Relaxed structures: Pnma PtSi(011) on P3121 BaZnO2(10-10)

1 cell of PtSi(011) on 1 of BaZnO2(10-10), with [100] along [1-210]; the film is strained by +4.5% and −3.5% in the plane and −0.5% along its normal. The learned potential PET-MAD placed the film on the substrate, for up to three pairs of terminations. DFT then relaxed up to 6 Å on each side of the interface, with the rest of the substrate held and the rest of the film rigid, and the same atoms of each slab alone.

The slab of P3121 BaZnO2(10-10) alone (12 Ba, 24 O and 12 Zn atoms), relaxed in r2SCAN+rVV10:
48
Lattice="5.8628 0 0 0 6.7012 0 0 0 33.6" pbc="T T F"
Ba 0.861 4.152 7.221
O 4.23 4.737 7.26
O 5.412 1.936 7.919
Zn 1.092 1.004 8.189
Zn 4.059 3.288 8.493
O 2.418 2.29 8.677
Ba 3.96 6.571 8.887
O 1.3 6.035 8.999
O 4.948 4.135 10.135
Zn 0.445 5.524 10.688
Ba 0.842 2.341 10.826
O 5.129 0.277 11.38
O 1.328 4.746 12.234
Ba 3.945 4.467 12.476
Zn 4.147 1.117 12.825
O 2.423 1.955 12.866
O 5.354 2.512 13.652
Zn 1.215 3.351 13.693
Ba 1.014 0 14.042
O 4.259 6.423 14.284
O 2.112 4.189 15.165
Ba 3.836 2.234 15.798
Zn 3.432 5.584 15.798
O 2.112 0.278 16.43
O 4.259 4.746 17.311
Ba 1.014 4.467 17.553
Zn 1.215 1.117 17.902
O 5.354 1.955 17.943
O 2.423 2.512 18.729
Zn 4.147 3.351 18.77
Ba 3.945 0 19.119
O 1.328 6.423 19.362
O 5.044 4.189 20.243
Ba 0.904 2.234 20.875
Zn 0.501 5.584 20.875
O 5.066 0.281 21.525
O 1.296 4.739 22.421
Ba 3.971 4.421 22.675
O 2.441 1.962 22.942
Zn 4.121 1.1 22.975
O 5.407 2.466 23.854
Zn 1.264 3.336 23.864
Ba 0.92 0.093 24.101
O 4.25 6.418 24.443
O 2.496 3.94 25.227
Zn 3.027 5.633 25.766
Ba 3.913 2.047 26.045
O 2.151 0.424 26.391

The strained slab of Pnma PtSi(011) alone (16 Pt and 16 Si atoms), relaxed in r2SCAN+rVV10:
32
Lattice="5.8628 0 0 0 6.7012 0 0 0 24" pbc="T T F"
Si 0.785 1.853 6.493
Si 1.625 5.204 6.492
Pt 2.641 3.198 7.425
Pt 5.632 6.548 7.423
Pt 2.605 0.462 7.655
Pt 5.669 3.812 7.652
Si 4.526 1.823 8.293
Si 3.747 5.173 8.296
Si 0.846 0.241 9.483
Si 1.565 3.59 9.485
Pt 2.651 1.62 10.35
Pt 5.621 4.973 10.342
Pt 5.545 2.161 10.564
Pt 2.726 5.51 10.573
Si 4.545 0.177 11.465
Si 3.729 3.526 11.47
Si 1.657 1.862 12.491
Si 0.758 5.215 12.484
Pt 5.663 3.211 13.367
Pt 2.609 6.556 13.377
Pt 5.587 0.421 13.651
Pt 2.689 3.765 13.66
Si 3.733 1.768 14.5
Si 4.542 5.122 14.496
Si 1.588 0.184 15.628
Si 0.815 3.534 15.626
Pt 5.535 1.542 16.303
Pt 2.727 4.892 16.312
Pt 2.67 2.148 16.607
Pt 5.596 5.5 16.605
Si 3.689 0.133 17.36
Si 4.58 3.485 17.364

The interface (12 Ba, 24 O, 16 Pt, 16 Si and 12 Zn atoms), relaxed in r2SCAN+rVV10:
80
Lattice="5.8628 0 0 0 6.7012 0 0 0 46.08" pbc="T T F"
O 5.218 1.656 7.084
Zn 1.134 1.402 7.359
Zn 4.291 2.989 8.015
O 2.515 2.436 8.062
Ba 3.896 6.457 8.181
O 1.398 6.549 8.574
O 4.978 4.204 9.273
Zn 0.502 5.571 9.913
Ba 0.913 2.254 10.12
O 4.96 0.233 10.603
O 1.249 4.733 11.499
Ba 3.94 4.493 11.726
Zn 4.146 1.11 12.098
O 2.423 1.955 12.162
O 5.354 2.512 12.948
Zn 1.215 3.351 12.988
Ba 1.014 0 13.338
O 4.259 6.423 13.58
O 2.112 4.189 14.461
Ba 3.836 2.234 15.093
Zn 3.432 5.584 15.093
O 2.112 0.278 15.726
O 4.259 4.746 16.607
Ba 1.014 4.467 16.849
Zn 1.215 1.117 17.198
O 5.354 1.955 17.239
O 2.423 2.512 18.025
Zn 4.147 3.351 18.066
Ba 3.945 0 18.415
O 1.328 6.423 18.657
O 5.044 4.189 19.538
Ba 0.904 2.234 20.171
Zn 0.501 5.584 20.171
O 5.044 0.278 20.803
O 1.296 4.735 21.682
Ba 3.937 4.454 21.941
Zn 4.162 1.119 22.278
O 2.424 1.93 22.398
O 5.348 2.492 23.141
Zn 1.19 3.348 23.143
Ba 1.033 6.674 23.425
O 4.308 6.429 23.787
O 2.163 4.335 24.464
Ba 3.731 2.128 25.272
Zn 3.534 5.538 25.285
O 2.579 0.132 26.463
O 4.092 4.233 26.586
Ba 0.806 4.63 26.685
Si 2.975 0.409 28.11
Si 3.848 3.997 28.247
Pt 4.926 1.982 28.96
Pt 2.062 2.479 29.001
Pt 4.892 5.968 29.191
Pt 2.054 5.268 29.431
Si 0.933 0.605 30.002
Si 0.113 3.867 30.022
Si 3.103 2.096 31.149
Si 3.852 5.428 31.261
Pt 4.941 0.734 31.913
Pt 1.994 4.063 32.019
Pt 1.976 0.18 32.29
Pt 4.977 3.515 32.265
Si 0.143 5.524 33.138
Si 0.944 2.162 33.154
Si 3.95 0.489 34.159
Si 3.052 3.838 34.152
Pt 4.903 2.497 35.045
Pt 2.095 5.842 35.034
Pt 2.018 1.931 35.319
Pt 4.982 5.288 35.328
Si 0.164 0.584 36.168
Si 0.973 3.931 36.164
Si 3.882 2.168 37.296
Si 3.109 5.519 37.294
Pt 1.967 0.81 37.971
Pt 5.021 4.161 37.979
Pt 4.963 0.204 38.275
Pt 2.027 3.553 38.272
Si 0.12 2.219 39.027
Si 1.011 5.568 39.032

The slab of P3121 BaZnO2(10-10) alone (12 Ba, 24 O and 12 Zn atoms), relaxed in r2SCAN+rVV10:
48
Lattice="5.8628 0 0 0 6.7012 0 0 0 33.6" pbc="T T F"
O 5.218 1.656 6.91
Zn 1.134 1.402 7.185
Zn 4.291 2.989 7.841
O 2.515 2.436 7.888
Ba 3.896 6.457 8.008
O 1.398 6.549 8.4
O 4.978 4.204 9.099
Zn 0.502 5.571 9.739
Ba 0.913 2.254 9.946
O 4.96 0.233 10.43
O 1.249 4.733 11.325
Ba 3.94 4.493 11.552
Zn 4.146 1.11 11.924
O 2.423 1.955 11.988
O 5.354 2.512 12.774
Zn 1.215 3.351 12.815
Ba 1.014 0 13.164
O 4.259 6.423 13.406
O 2.112 4.189 14.287
Ba 3.836 2.234 14.919
Zn 3.432 5.584 14.919
O 2.112 0.278 15.552
O 4.259 4.746 16.433
Ba 1.014 4.467 16.675
Zn 1.215 1.117 17.024
O 5.354 1.955 17.065
O 2.423 2.512 17.851
Zn 4.147 3.351 17.892
Ba 3.945 0 18.241
O 1.328 6.423 18.483
O 5.044 4.189 19.364
Ba 0.904 2.234 19.997
Zn 0.501 5.584 19.997
O 5.044 0.278 20.629
O 1.304 4.727 21.511
Ba 3.937 4.452 21.749
Zn 4.141 1.102 22.101
O 2.428 1.978 22.18
O 5.326 2.489 22.946
Zn 1.168 3.352 22.978
Ba 1.03 0.003 23.303
O 4.242 6.399 23.518
O 2.021 4.15 24.496
Ba 3.731 2.244 25.049
Zn 3.502 5.591 25.104
O 2.108 0.191 25.706
O 4.5 4.454 26.253
Ba 0.978 4.896 26.674

The interface (12 Ba, 24 O, 16 Pt, 16 Si and 12 Zn atoms), relaxed in r2SCAN+rVV10:
80
Lattice="5.8628 0 0 0 6.7012 0 0 0 46.08" pbc="T T F"
Ba 0.974 6.277 7.058
O 4.53 0.009 7.541
O 2.1 4.282 8.042
Zn 3.482 5.579 8.642
Ba 3.741 2.219 8.684
O 2.033 0.324 9.26
O 4.239 4.763 10.224
Ba 1.034 4.463 10.441
Zn 1.183 1.115 10.781
O 5.344 1.979 10.805
O 2.438 2.486 11.579
Zn 4.152 3.363 11.641
Ba 3.942 0.011 12.001
O 1.313 6.441 12.25
O 5.044 4.189 13.123
Ba 0.904 2.234 13.756
Zn 0.501 5.584 13.756
O 5.044 0.278 14.388
O 1.328 4.746 15.269
Ba 3.945 4.467 15.511
Zn 4.147 1.117 15.861
O 2.423 1.955 15.901
O 5.354 2.512 16.688
Zn 1.215 3.351 16.728
Ba 1.014 0 17.077
O 4.259 6.423 17.32
O 2.112 4.189 18.201
Ba 3.836 2.234 18.833
Zn 3.432 5.584 18.833
O 2.112 0.278 19.465
O 4.259 4.746 20.346
Ba 1.014 4.467 20.589
Zn 1.215 1.117 20.938
O 5.354 1.955 20.978
O 2.434 2.513 21.752
Zn 4.149 3.346 21.785
Ba 3.966 0.011 22.121
O 1.342 6.46 22.429
O 5.171 4.206 23.146
Ba 0.919 2.162 23.939
Zn 0.569 5.618 23.967
O 4.955 0.218 24.547
O 1.383 4.588 25.328
Ba 3.978 4.432 25.352
O 2.665 2.162 25.831
Zn 4.06 0.923 26.073
O 5.472 2.582 26.766
Zn 1.535 3.386 26.853
Si 4.147 6.242 28.159
Si 4.997 2.712 28.315
Pt 3.077 4.178 29.053
Pt 3.08 1.466 29.203
Pt 0.076 4.777 29.184
Pt 0.07 0.795 29.504
Si 1.21 2.828 30.05
Si 2.044 6.126 29.966
Si 4.15 1 31.244
Si 4.879 4.396 31.256
Pt 3.048 3.004 31.995
Pt 0.116 6.347 32.141
Pt 0.148 2.452 32.313
Pt 2.984 5.789 32.271
Si 1.987 1.09 33.176
Si 1.167 4.426 33.209
Si 4.018 2.753 34.214
Si 4.917 6.106 34.221
Pt 0.006 1.412 35.107
Pt 3.061 4.757 35.096
Pt 2.985 0.846 35.381
Pt 0.086 4.203 35.39
Si 1.94 2.846 36.226
Si 1.13 6.201 36.23
Si 4.848 1.083 37.358
Si 4.076 4.434 37.356
Pt 0.124 3.076 38.041
Pt 2.933 6.426 38.033
Pt 2.993 2.469 38.334
Pt 0.067 5.82 38.337
Si 1.086 1.134 39.089
Si 1.977 4.483 39.094

The slab of P3121 BaZnO2(10-10) alone (12 Ba, 24 O and 12 Zn atoms), relaxed in r2SCAN+rVV10:
48
Lattice="5.8628 0 0 0 6.7012 0 0 0 33.6" pbc="T T F"
Ba 0.974 6.277 6.912
O 4.53 0.009 7.396
O 2.1 4.282 7.896
Ba 3.741 2.219 8.539
Zn 3.482 5.579 8.497
O 2.033 0.324 9.115
O 4.239 4.763 10.078
Ba 1.034 4.463 10.296
Zn 1.183 1.115 10.636
O 5.344 1.979 10.66
O 2.438 2.486 11.433
Zn 4.152 3.363 11.495
Ba 3.942 0.011 11.855
O 1.313 6.441 12.105
O 5.044 4.189 12.978
Ba 0.904 2.234 13.61
Zn 0.501 5.584 13.61
O 5.044 0.278 14.242
O 1.328 4.746 15.123
Ba 3.945 4.467 15.366
Zn 4.147 1.117 15.715
O 2.423 1.955 15.756
O 5.354 2.512 16.542
Zn 1.215 3.351 16.583
Ba 1.014 0 16.932
O 4.259 6.423 17.174
O 2.112 4.189 18.055
Ba 3.836 2.234 18.687
Zn 3.432 5.584 18.687
O 2.112 0.278 19.32
O 4.259 4.746 20.201
Ba 1.014 4.467 20.443
Zn 1.215 1.117 20.792
O 5.354 1.955 20.833
O 2.449 2.505 21.548
Zn 4.157 3.363 21.677
Ba 3.947 6.685 22.026
O 1.274 6.44 22.278
O 4.987 4.228 23.172
Ba 0.938 2.224 23.637
Zn 0.518 5.614 23.858
O 4.983 0.273 24.479
O 1.41 4.623 25.19
Ba 3.915 4.704 25.57
O 2.538 2.066 25.704
Zn 4.308 1.477 25.756
Zn 1.153 3.099 26.416
O 5.239 2.809 26.693
